Relaxed structures: Pm-3m TmMg(100) on Fm-3m SrO(100)

1 cell of TmMg(100) on 1 of SrO(100), with [001] along [011]; the film is strained by −2.5% and −2.5% in the plane and +3.5% along its normal. The learned potential PET-MAD placed the film on the substrate, for up to three pairs of terminations. DFT then relaxed up to 6 Å on each side of the interface, with the rest of the substrate held and the rest of the film rigid, and the same atoms of each slab alone.

The interface (4 Mg, 7 O, 7 Sr and 4 Tm atoms), relaxed in r2SCAN+rVV10:
22
Lattice="3.6408 0 0 0 3.6408 0 0 0 46.08" pbc="T T F"
Sr 3.64 0 7.104
O 1.819 1.816 7.175
O 3.639 0.001 9.655
Sr 1.821 1.822 9.654
Sr 0 0 12.235
O 1.82 1.82 12.235
O 0 0 14.81
Sr 1.82 1.82 14.81
Sr 0 0 17.384
O 1.82 1.82 17.384
Sr 1.822 1.82 19.936
O 0.002 3.64 19.98
Sr 0.004 3.64 22.504
O 1.825 1.819 22.68
Tm 1.825 1.819 24.912
Mg 0.006 3.639 26.786
Tm 1.827 1.818 28.753
Mg 0.006 3.639 30.687
Tm 1.827 1.818 32.621
Mg 0.008 3.638 34.61
Tm 1.826 1.819 36.627
Mg 0.007 3.64 38.693

The strained slab of Pm-3m TmMg(100) alone (4 Mg and 4 Tm atoms), relaxed in r2SCAN+rVV10:
8
Lattice="3.6408 0 0 0 3.6408 0 0 0 28" pbc="T T F"
Tm 1.833 1.815 7.357
Mg 0.012 3.636 9.186
Tm 1.833 1.815 11.057
Mg 0.012 3.635 12.978
Tm 1.833 1.815 14.912
Mg 0.014 3.635 16.901
Tm 1.832 1.816 18.918
Mg 0.013 3.637 20.984

The interface (4 Mg, 7 O, 7 Sr and 4 Tm atoms), relaxed in r2SCAN+rVV10:
22
Lattice="3.6408 0 0 0 3.6408 0 0 0 44.8" pbc="T T F"
Sr 3.64 0 6.579
O 1.819 1.816 6.65
O 3.639 0.001 9.13
Sr 1.821 1.822 9.129
Sr 0 0 11.71
O 1.82 1.82 11.71
O 0 0 14.285
Sr 1.82 1.82 14.285
Sr 0 0 16.859
O 1.82 1.82 16.859
Sr 1.821 1.819 19.433
O 0 3.64 19.447
O 1.821 1.819 22.012
Sr 0.001 3.639 22.005
Mg 1.821 1.818 24.137
Tm 0.001 3.638 26.228
Mg 1.821 1.818 28.198
Tm 0.001 3.639 30.122
Mg 1.821 1.818 32.056
Tm 3.637 3.64 34.058
Mg 1.821 1.821 36.062
Tm 3.64 0.001 38.014

The strained slab of Pm-3m TmMg(100) alone (4 Mg and 4 Tm atoms), relaxed in r2SCAN+rVV10:
8
Lattice="3.6408 0 0 0 3.6408 0 0 0 28" pbc="T T F"
Mg 1.822 1.812 7.134
Tm 0.002 3.633 9.187
Mg 1.822 1.812 11.162
Tm 0.002 3.632 13.098
Mg 1.822 1.812 15.032
Tm 3.638 3.634 17.035
Mg 1.822 1.815 19.038
Tm 3.64 3.635 20.991
